Relaxed structures from a DFT study of Al(N(CH3)2)F adsorbed on Al/Rh-terminated RhAl(110)

They can include metastable forms and reference structures, such as a clean host or a free molecule. Learned potentials proposed many of the starting structures, and made any amorphous part.

A slab (Al33C2FH6NRh32), relaxed in rev-vdW-DF2 with the first 32 atoms held:
75
Lattice="10.3569 0 0 -3.4523 9.7646 0 0 0 25" pbc="T T F"
Rh 0.863 1.221 6
Al 3.452 1.221 6
Rh 6.042 1.221 6
Al 8.631 1.221 6
Al 0 3.662 6
Rh 2.589 3.662 6
Al 5.178 3.662 6
Rh 7.768 3.662 6
Rh -0.863 6.103 6
Al 1.726 6.103 6
Rh 4.315 6.103 6
Al 6.905 6.103 6
Al -1.726 8.544 6
Rh 0.863 8.544 6
Al 3.452 8.544 6
Rh 6.042 8.544 6
Al 0 0 8.114
Rh 2.589 0 8.114
Al 5.178 0 8.114
Rh 7.768 0 8.114
Rh -0.863 2.441 8.114
Al 1.726 2.441 8.114
Rh 4.315 2.441 8.114
Al 6.905 2.441 8.114
Al -1.726 4.882 8.114
Rh 0.863 4.882 8.114
Al 3.452 4.882 8.114
Rh 6.042 4.882 8.114
Rh -2.589 7.324 8.114
Al 0 7.324 8.114
Rh 2.589 7.324 8.114
Al 5.179 7.324 8.114
Rh 0.873 1.216 10.181
Al 3.45 1.217 10.244
Rh 6.04 1.233 10.202
Al 8.628 1.223 10.249
Al -0.002 3.664 10.232
Rh 2.589 3.659 10.182
Rh 7.756 3.659 10.202
Rh -0.87 6.109 10.186
Al 1.721 6.107 10.241
Rh 4.318 6.104 10.181
Al 6.907 6.106 10.244
Rh 0.855 8.549 10.186
Al 3.45 8.546 10.232
Rh 6.05 8.537 10.181
Al 5.184 3.658 10.265
Al -1.727 8.545 10.253
Rh -0.832 2.44 12.23
Rh 0.844 4.886 12.236
Rh 2.58 7.34 12.237
Rh 4.327 9.737 12.231
Rh 2.595 0.012 12.26
Rh 4.324 2.474 12.297
Rh 6.014 4.864 12.297
Rh 7.758 7.315 12.26
Al 0.001 0 12.412
Al 5.184 0.037 12.421
Al 3.412 4.911 12.394
Al 8.599 4.865 12.42
Al -0.003 7.326 12.428
Al 1.755 2.459 12.466
Al 5.171 7.29 12.466
Al 7.004 2.372 12.792
Al 5.204 3.643 14.368
N 6.745 2.558 14.817
H 5.574 0.799 15.096
H 8.003 4.257 15.091
H 7.307 0.607 15.484
C 6.449 1.301 15.538
H 8.773 2.693 15.477
C 7.83 3.264 15.534
F 4.438 4.185 15.756
H 6.224 1.511 16.597
H 7.56 3.406 16.593

A slab (Al33C2FH6NRh32), relaxed in rev-vdW-DF2 with the first 32 atoms held:
75
Lattice="10.3569 0 0 -3.4523 9.7646 0 0 0 25" pbc="T T F"
Rh 0.863 1.221 6
Al 3.452 1.221 6
Rh 6.042 1.221 6
Al 8.631 1.221 6
Al 0 3.662 6
Rh 2.589 3.662 6
Al 5.178 3.662 6
Rh 7.768 3.662 6
Rh -0.863 6.103 6
Al 1.726 6.103 6
Rh 4.315 6.103 6
Al 6.905 6.103 6
Al -1.726 8.544 6
Rh 0.863 8.544 6
Al 3.452 8.544 6
Rh 6.042 8.544 6
Al 0 0 8.114
Rh 2.589 0 8.114
Al 5.178 0 8.114
Rh 7.768 0 8.114
Rh -0.863 2.441 8.114
Al 1.726 2.441 8.114
Rh 4.315 2.441 8.114
Al 6.905 2.441 8.114
Al -1.726 4.882 8.114
Rh 0.863 4.882 8.114
Al 3.452 4.882 8.114
Rh 6.042 4.882 8.114
Rh -2.589 7.324 8.114
Al 0 7.324 8.114
Rh 2.589 7.324 8.114
Al 5.179 7.324 8.114
Rh 0.862 1.224 10.181
Al 3.453 1.217 10.233
Rh 6.05 1.223 10.205
Al 0.001 3.666 10.246
Rh 2.58 3.667 10.181
Al 5.177 3.663 10.246
Rh 7.769 3.653 10.205
Rh -0.857 6.098 10.187
Rh 4.308 6.11 10.181
Al 6.908 6.104 10.233
Al -1.721 8.54 10.243
Rh 0.87 8.54 10.187
Al 3.448 8.541 10.245
Rh 6.038 8.544 10.181
Al 8.626 1.224 10.259
Al 1.726 6.103 10.252
Rh 4.281 2.439 12.23
Rh 6.032 4.915 12.23
Rh -2.583 7.311 12.24
Rh -0.849 9.762 12.24
Rh 7.793 0.019 12.293
Rh 9.484 2.409 12.296
Rh 0.859 4.873 12.26
Rh 2.596 7.33 12.259
Al 3.452 4.882 12.414
Al -0.001 7.324 12.43
Al -3.418 9.74 12.387
Al 5.2 0.011 12.45
Al 1.698 2.424 12.46
Al 8.628 4.857 12.451
Al 5.184 7.355 12.46
Al 6.811 2.507 12.626
Al 8.527 1.289 14.356
F 7.052 2.335 14.547
H -3.084 9.473 15.28
N 9.099 0.857 15.998
C 10.262 0.022 16.23
H 0.678 0.558 16.815
H 6.543 8.868 16.789
H 7.585 1.915 17.02
C 8.461 1.287 17.23
H 8.128 0.419 17.831
H 9.161 1.871 17.859

A slab (Al33C2FH6NRh32), relaxed in rev-vdW-DF2 with the first 32 atoms held:
75
Lattice="10.3569 0 0 -3.4523 9.7646 0 0 0 25" pbc="T T F"
Rh 0.863 1.221 6
Al 3.452 1.221 6
Rh 6.042 1.221 6
Al 8.631 1.221 6
Al 0 3.662 6
Rh 2.589 3.662 6
Al 5.178 3.662 6
Rh 7.768 3.662 6
Rh -0.863 6.103 6
Al 1.726 6.103 6
Rh 4.315 6.103 6
Al 6.905 6.103 6
Al -1.726 8.544 6
Rh 0.863 8.544 6
Al 3.452 8.544 6
Rh 6.042 8.544 6
Al 0 0 8.114
Rh 2.589 0 8.114
Al 5.178 0 8.114
Rh 7.768 0 8.114
Rh -0.863 2.441 8.114
Al 1.726 2.441 8.114
Rh 4.315 2.441 8.114
Al 6.905 2.441 8.114
Al -1.726 4.882 8.114
Rh 0.863 4.882 8.114
Al 3.452 4.882 8.114
Rh 6.042 4.882 8.114
Rh -2.589 7.324 8.114
Al 0 7.324 8.114
Rh 2.589 7.324 8.114
Al 5.179 7.324 8.114
Rh 0.853 1.226 10.178
Al 3.453 1.218 10.242
Rh 6.043 1.22 10.186
Rh 2.56 3.68 10.204
Al 5.181 3.661 10.243
Rh 7.776 3.654 10.178
Rh -0.836 6.082 10.204
Rh 4.304 6.118 10.187
Al 6.903 6.102 10.242
Al -1.728 8.546 10.243
Rh 0.881 8.538 10.187
Rh 6.041 8.545 10.186
Al 3.462 8.558 10.244
Al 8.627 1.215 10.253
Al -0.002 3.659 10.283
Al 1.716 6.089 10.286
Rh 2.58 0.015 12.241
Rh 4.311 2.433 12.244
Rh 6.059 4.878 12.241
Rh 7.762 7.317 12.244
Rh 9.481 2.423 12.266
Rh 2.576 7.305 12.323
Rh 4.305 9.75 12.261
Al 1.724 2.425 12.388
Al 6.889 2.432 12.437
Al 3.513 4.876 12.366
Al 8.617 4.875 12.388
Al -0.026 7.378 12.367
Al 6.901 9.747 12.437
Rh 0.861 4.879 12.45
Al 5.17 7.312 12.471
Al 1.718 9.753 12.471
Al 2.067 6.579 14.516
N 0.971 5.035 14.734
H 2.633 3.718 14.996
H -0.825 6.165 14.993
H 1.04 2.989 15.338
H -0.983 4.421 15.336
C 1.638 3.914 15.426
C -0.31 5.292 15.424
F 2.478 7.144 16.036
H 1.763 4.147 16.5
H -0.133 5.487 16.498

A slab (Al33C2FH6NRh32), relaxed in rev-vdW-DF2 with the first 32 atoms held:
75
Lattice="10.3569 0 0 -3.4523 9.7646 0 0 0 25" pbc="T T F"
Rh 0.863 1.221 6
Al 3.452 1.221 6
Rh 6.042 1.221 6
Al 8.631 1.221 6
Al 0 3.662 6
Rh 2.589 3.662 6
Al 5.178 3.662 6
Rh 7.768 3.662 6
Rh -0.863 6.103 6
Al 1.726 6.103 6
Rh 4.315 6.103 6
Al 6.905 6.103 6
Al -1.726 8.544 6
Rh 0.863 8.544 6
Al 3.452 8.544 6
Rh 6.042 8.544 6
Al 0 0 8.114
Rh 2.589 0 8.114
Al 5.178 0 8.114
Rh 7.768 0 8.114
Rh -0.863 2.441 8.114
Al 1.726 2.441 8.114
Rh 4.315 2.441 8.114
Al 6.905 2.441 8.114
Al -1.726 4.882 8.114
Rh 0.863 4.882 8.114
Al 3.452 4.882 8.114
Rh 6.042 4.882 8.114
Rh -2.589 7.324 8.114
Al 0 7.324 8.114
Rh 2.589 7.324 8.114
Al 5.179 7.324 8.114
Rh 0.855 1.219 10.205
Al 3.452 1.224 10.234
Rh 6.043 1.217 10.181
Al 0.005 3.665 10.246
Rh 2.582 3.666 10.187
Al 5.174 3.665 10.243
Rh 7.772 3.662 10.181
Rh -0.855 6.096 10.181
Rh 4.309 6.108 10.187
Al 6.901 6.102 10.233
Al -1.725 8.543 10.246
Rh 0.872 8.539 10.181
Al 3.452 8.539 10.246
Rh 6.041 8.553 10.205
Al 8.635 1.217 10.259
Al 1.726 6.103 10.252
Rh 2.623 0.002 12.23
Rh 4.301 2.443 12.241
Rh 6.035 4.895 12.24
Rh 7.778 7.29 12.23
Rh 7.778 0.032 12.295
Rh 9.468 2.422 12.294
Rh 0.856 4.876 12.26
Rh 2.593 7.333 12.26
Al 6.87 2.466 12.388
Al 3.453 4.882 12.43
Al 0 7.323 12.413
Al 5.206 0.017 12.46
Al 1.704 2.43 12.451
Al 8.625 4.85 12.46
Al 5.181 7.348 12.451
Al -3.359 9.698 12.625
Al 8.738 1.155 14.356
F 10.208 0.102 14.547
H 6.567 2.772 15.282
N 8.156 1.571 15.999
C 7.008 2.426 16.232
H 6.214 1.895 16.792
H 7.285 3.325 16.815
H 9.628 0.456 17.02
C 8.762 1.097 17.23
H 8.04 0.514 17.833
H 9.105 1.943 17.858
